Relaxed structures from a DFT study of SiH3SiH2 adsorbed on Mo(110) precovered with 6.2 Br per nm²

They can include metastable forms and reference structures, such as a clean host or a free molecule. Learned potentials proposed many of the starting structures, and made any amorphous part.

A slab (Br7H5Mo64Si2), relaxed in rev-vdW-DF2 with the first 32 atoms held:
78
Lattice="10.9074 0 0 -3.6358 10.2836 0 0 0 22.5" pbc="T T F"
Mo 0 0 6
Mo 2.727 0 6
Mo 5.454 0 6
Mo 8.181 0 6
Mo -0.909 2.571 6
Mo 1.818 2.571 6
Mo 4.545 2.571 6
Mo 7.272 2.571 6
Mo -1.818 5.142 6
Mo 0.909 5.142 6
Mo 3.636 5.142 6
Mo 6.363 5.142 6
Mo -2.727 7.713 6
Mo 0 7.713 6
Mo 2.727 7.713 6
Mo 5.454 7.713 6
Mo 0.909 1.285 8.226
Mo 3.636 1.285 8.226
Mo 6.363 1.285 8.226
Mo 9.089 1.285 8.226
Mo 0 3.856 8.226
Mo 2.727 3.856 8.226
Mo 5.454 3.856 8.226
Mo 8.181 3.856 8.226
Mo -0.909 6.427 8.226
Mo 1.818 6.427 8.226
Mo 4.545 6.427 8.226
Mo 7.272 6.427 8.226
Mo -1.818 8.998 8.226
Mo 0.909 8.998 8.226
Mo 3.636 8.998 8.226
Mo 6.363 8.998 8.226
Mo 8.17 0.032 10.434
Mo 1.822 2.58 10.425
Mo 3.626 5.157 10.388
Mo 2.72 7.715 10.413
Mo 5.453 7.723 10.446
Mo -3.626 10.278 10.446
Mo -0.894 2.588 10.47
Mo 4.577 2.552 10.476
Mo 7.267 2.565 10.473
Mo 0.872 5.125 10.464
Mo 6.361 5.138 10.46
Mo 9.087 5.126 10.467
Mo -2.703 7.711 10.471
Mo -0.001 7.709 10.484
Mo -0.903 10.266 10.508
Mo 1.828 10.274 10.5
Mo 9.056 1.269 12.55
Mo 3.617 1.306 12.565
Mo 2.791 3.831 12.579
Mo 5.353 3.943 12.575
Mo 1.856 6.378 12.557
Mo 6.413 9.001 12.575
Mo 3.668 9.054 12.643
Mo 0.892 1.288 12.679
Mo 0.023 3.82 12.663
Mo 8.182 3.847 12.683
Mo -0.943 6.408 12.696
Mo 7.253 6.448 12.652
Mo 4.577 6.464 12.68
Mo -1.801 8.962 12.683
Mo 0.996 8.973 12.753
Mo 6.376 1.313 12.896
H 1.794 6.271 14.408
H 7.396 6.474 14.547
Si 2.997 7.432 14.465
Br 1.655 2.961 14.741
Br -3.177 9.966 14.741
Br 7.988 0.244 14.764
Br 6.5 3.281 14.758
Br -1.241 4.619 14.803
Br -0.582 7.942 14.812
Br 4.584 0.574 14.853
Si 5.798 6.661 14.886
H 5.847 7.946 15.663
H 2.944 7.662 15.946
H 5.705 5.628 15.973

A slab (Br7H5Mo64Si2), relaxed in rev-vdW-DF2 with the first 32 atoms held:
78
Lattice="10.9074 0 0 -3.6358 10.2836 0 0 0 22.5" pbc="T T F"
Mo 0 0 6
Mo 2.727 0 6
Mo 5.454 0 6
Mo 8.181 0 6
Mo -0.909 2.571 6
Mo 1.818 2.571 6
Mo 4.545 2.571 6
Mo 7.272 2.571 6
Mo -1.818 5.142 6
Mo 0.909 5.142 6
Mo 3.636 5.142 6
Mo 6.363 5.142 6
Mo -2.727 7.713 6
Mo 0 7.713 6
Mo 2.727 7.713 6
Mo 5.454 7.713 6
Mo 0.909 1.285 8.226
Mo 3.636 1.285 8.226
Mo 6.363 1.285 8.226
Mo 9.089 1.285 8.226
Mo 0 3.856 8.226
Mo 2.727 3.856 8.226
Mo 5.454 3.856 8.226
Mo 8.181 3.856 8.226
Mo -0.909 6.427 8.226
Mo 1.818 6.427 8.226
Mo 4.545 6.427 8.226
Mo 7.272 6.427 8.226
Mo -1.818 8.998 8.226
Mo 0.909 8.998 8.226
Mo 3.636 8.998 8.226
Mo 6.363 8.998 8.226
Mo 5.444 0.001 10.448
Mo 4.517 2.593 10.437
Mo 9.998 2.55 10.41
Mo 6.375 5.141 10.445
Mo 0.924 5.157 10.395
Mo 2.708 0.005 10.475
Mo 1.833 2.571 10.474
Mo 7.266 2.582 10.469
Mo 3.655 5.126 10.49
Mo 9.085 5.148 10.453
Mo -0.009 7.716 10.479
Mo 2.73 7.702 10.465
Mo 5.448 7.712 10.475
Mo 8.158 7.729 10.506
Mo 4.533 10.259 10.458
Mo 7.255 10.277 10.474
Mo 6.271 1.322 12.52
Mo 8.215 3.811 12.612
Mo -0.036 3.891 12.582
Mo 2.686 3.913 12.621
Mo -0.852 6.384 12.6
Mo 4.642 6.406 12.595
Mo 7.255 6.464 12.646
Mo 0.923 9.027 12.584
Mo 0.919 1.275 12.654
Mo 3.636 1.284 12.723
Mo 9.053 1.256 12.674
Mo 5.493 3.88 12.75
Mo 1.851 6.411 12.702
Mo 3.626 8.992 12.694
Mo -1.874 9.054 12.738
Mo 6.393 9.019 12.766
H 0.552 7.38 13.62
H 0.919 1.464 14.517
Si -0.504 2.396 14.493
Br 7.345 0.589 14.7
Br 3.937 3.045 14.732
Si 0.946 4.673 14.728
Br -2.03 7.095 14.732
Br 3.443 7.195 14.749
Br -0.099 9.887 14.82
Br 7.067 4.268 14.897
Br 6.437 9.13 15.293
H 0.466 5.799 15.598
H 1.549 3.785 15.792
H 10.064 2.306 15.946

A slab (Br7H5Mo64Si2), relaxed in rev-vdW-DF2 with the first 32 atoms held:
78
Lattice="10.9074 0 0 -3.6358 10.2836 0 0 0 22.5" pbc="T T F"
Mo 0 0 6
Mo 2.727 0 6
Mo 5.454 0 6
Mo 8.181 0 6
Mo -0.909 2.571 6
Mo 1.818 2.571 6
Mo 4.545 2.571 6
Mo 7.272 2.571 6
Mo -1.818 5.142 6
Mo 0.909 5.142 6
Mo 3.636 5.142 6
Mo 6.363 5.142 6
Mo -2.727 7.713 6
Mo 0 7.713 6
Mo 2.727 7.713 6
Mo 5.454 7.713 6
Mo 0.909 1.285 8.226
Mo 3.636 1.285 8.226
Mo 6.363 1.285 8.226
Mo 9.089 1.285 8.226
Mo 0 3.856 8.226
Mo 2.727 3.856 8.226
Mo 5.454 3.856 8.226
Mo 8.181 3.856 8.226
Mo -0.909 6.427 8.226
Mo 1.818 6.427 8.226
Mo 4.545 6.427 8.226
Mo 7.272 6.427 8.226
Mo -1.818 8.998 8.226
Mo 0.909 8.998 8.226
Mo 3.636 8.998 8.226
Mo 6.363 8.998 8.226
Mo 0.027 0.006 10.437
Mo 7.279 2.577 10.435
Mo 9.963 2.57 10.433
Mo 0.893 5.11 10.428
Mo -2.714 7.727 10.448
Mo 2.708 7.71 10.431
Mo 5.457 7.713 10.419
Mo 4.557 10.28 10.399
Mo 1.828 2.571 10.482
Mo 4.551 2.576 10.493
Mo 3.625 5.122 10.476
Mo 6.382 5.147 10.462
Mo 9.071 5.127 10.473
Mo -0.003 7.714 10.487
Mo 1.821 10.277 10.489
Mo -0.878 10.276 10.558
Mo 0.849 1.329 12.548
Mo 6.372 1.232 12.595
Mo 9.05 1.296 12.554
Mo 5.52 3.794 12.617
Mo 0.012 3.873 12.632
Mo 1.83 6.37 12.621
Mo 4.595 6.42 12.61
Mo 7.234 6.448 12.646
Mo -0.918 6.493 12.553
Mo 3.729 8.982 12.619
Mo 6.454 8.975 12.603
Mo 2.778 3.846 12.727
Mo 8.161 3.896 12.748
Mo 3.595 1.262 12.752
Mo 1.006 8.921 12.831
Mo -1.828 9.028 12.762
H 6.777 9.067 14.421
H 4.498 6.457 14.464
Si 3.141 7.487 14.474
Br 9.458 2.658 14.731
Br 1.252 4.832 14.732
Br 5.19 0.412 14.781
Br -0.625 7.86 14.808
Si 5.132 9.194 14.806
Br 1.796 0.75 14.856
Br 4.345 3.655 14.928
Br 7.551 5.426 14.974
H 8.61 0.138 15.648
H 2.807 7.351 15.928
H 5.273 8.113 15.853

A slab (Br7H5Mo64Si2), relaxed in rev-vdW-DF2 with the first 32 atoms held:
78
Lattice="10.9074 0 0 -3.6358 10.2836 0 0 0 22.5" pbc="T T F"
Mo 0 0 6
Mo 2.727 0 6
Mo 5.454 0 6
Mo 8.181 0 6
Mo -0.909 2.571 6
Mo 1.818 2.571 6
Mo 4.545 2.571 6
Mo 7.272 2.571 6
Mo -1.818 5.142 6
Mo 0.909 5.142 6
Mo 3.636 5.142 6
Mo 6.363 5.142 6
Mo -2.727 7.713 6
Mo 0 7.713 6
Mo 2.727 7.713 6
Mo 5.454 7.713 6
Mo 0.909 1.285 8.226
Mo 3.636 1.285 8.226
Mo 6.363 1.285 8.226
Mo 9.089 1.285 8.226
Mo 0 3.856 8.226
Mo 2.727 3.856 8.226
Mo 5.454 3.856 8.226
Mo 8.181 3.856 8.226
Mo -0.909 6.427 8.226
Mo 1.818 6.427 8.226
Mo 4.545 6.427 8.226
Mo 7.272 6.427 8.226
Mo -1.818 8.998 8.226
Mo 0.909 8.998 8.226
Mo 3.636 8.998 8.226
Mo 6.363 8.998 8.226
Mo 0.011 0.011 10.443
Mo 4.507 2.596 10.42
Mo 9.998 2.558 10.44
Mo 0.883 5.131 10.431
Mo 2.747 7.717 10.443
Mo 5.431 7.727 10.428
Mo 8.185 0.011 10.468
Mo 1.81 2.563 10.462
Mo 7.265 2.584 10.461
Mo -1.808 5.146 10.487
Mo 3.627 5.136 10.451
Mo 6.358 5.142 10.457
Mo -2.723 7.708 10.496
Mo -0.003 7.71 10.516
Mo -0.896 10.278 10.463
Mo 1.819 10.264 10.486
Mo 6.253 1.372 12.51
Mo 2.717 3.856 12.522
Mo 0.929 1.232 12.55
Mo 8.21 3.82 12.581
Mo 4.584 6.372 12.577
Mo 0.992 8.97 12.637
Mo 6.367 9.023 12.593
Mo 3.63 1.285 12.719
Mo 9.048 1.329 12.72
Mo -0.048 3.841 12.69
Mo -0.894 6.396 12.675
Mo 1.796 6.447 12.663
Mo 7.237 6.457 12.656
Mo -1.826 9.036 12.716
Mo 5.453 3.848 12.755
Mo 3.693 9.03 12.899
H 6.984 9.204 14.291
H 4.534 6.112 14.4
Si 3.249 7.233 14.564
Br 7.171 0.772 14.767
Br -0.177 1.953 14.778
Br 3.699 3.138 14.811
Br 0.556 5.388 14.752
Br -2.176 7.263 14.778
Br -0.059 9.91 14.825
Br 7.062 4.277 14.864
Si 5.477 8.645 14.914
H 5.864 7.384 15.63
H 3.025 7.022 16.032
H 5.448 9.646 16.032

A slab (Br7Mo64), relaxed in rev-vdW-DF2 with the first 32 atoms held:
71
Lattice="10.9074 0 0 -3.6358 10.2836 0 0 0 22.5" pbc="T T F"
Mo 0 0 6
Mo 2.727 0 6
Mo 5.454 0 6
Mo 8.181 0 6
Mo -0.909 2.571 6
Mo 1.818 2.571 6
Mo 4.545 2.571 6
Mo 7.272 2.571 6
Mo -1.818 5.142 6
Mo 0.909 5.142 6
Mo 3.636 5.142 6
Mo 6.363 5.142 6
Mo -2.727 7.713 6
Mo 0 7.713 6
Mo 2.727 7.713 6
Mo 5.454 7.713 6
Mo 0.909 1.285 8.226
Mo 3.636 1.285 8.226
Mo 6.363 1.285 8.226
Mo 9.089 1.285 8.226
Mo 0 3.856 8.226
Mo 2.727 3.856 8.226
Mo 5.454 3.856 8.226
Mo 8.181 3.856 8.226
Mo -0.909 6.427 8.226
Mo 1.818 6.427 8.226
Mo 4.545 6.427 8.226
Mo 7.272 6.427 8.226
Mo -1.818 8.998 8.226
Mo 0.909 8.998 8.226
Mo 3.636 8.998 8.226
Mo 6.363 8.998 8.226
Mo 2.741 7.703 10.408
Mo 5.444 0.007 10.48
Mo 8.169 0 10.451
Mo -0.894 2.561 10.451
Mo 1.82 2.573 10.475
Mo 4.529 2.581 10.452
Mo 7.27 2.573 10.481
Mo 3.651 5.143 10.471
Mo 6.377 5.132 10.47
Mo 9.086 5.142 10.481
Mo 0.904 5.153 10.451
Mo -0.008 7.72 10.48
Mo 5.458 7.697 10.471
Mo 8.166 7.725 10.453
Mo -0.896 10.275 10.452
Mo 7.271 10.281 10.475
Mo 0.953 1.253 12.547
Mo 0.999 8.936 12.539
Mo 6.315 1.338 12.57
Mo 8.237 3.814 12.572
Mo 2.701 3.894 12.562
Mo -0.973 6.454 12.568
Mo 4.473 6.479 12.561
Mo 6.322 9.007 12.562
Mo 3.64 1.29 12.738
Mo 9.082 1.279 12.739
Mo 0.002 3.865 12.738
Mo 5.459 3.852 12.743
Mo 1.827 6.39 12.66
Mo 7.276 6.422 12.743
Mo -1.822 8.994 12.738
Mo 3.675 9.003 12.659
Br 7.402 0.372 14.773
Br -0.169 2.047 14.767
Br 3.761 3.116 14.801
Br 7.126 4.598 14.785
Br 0.297 5.754 14.773
Br 7.409 8.271 14.802
Br -0.121 9.729 14.754
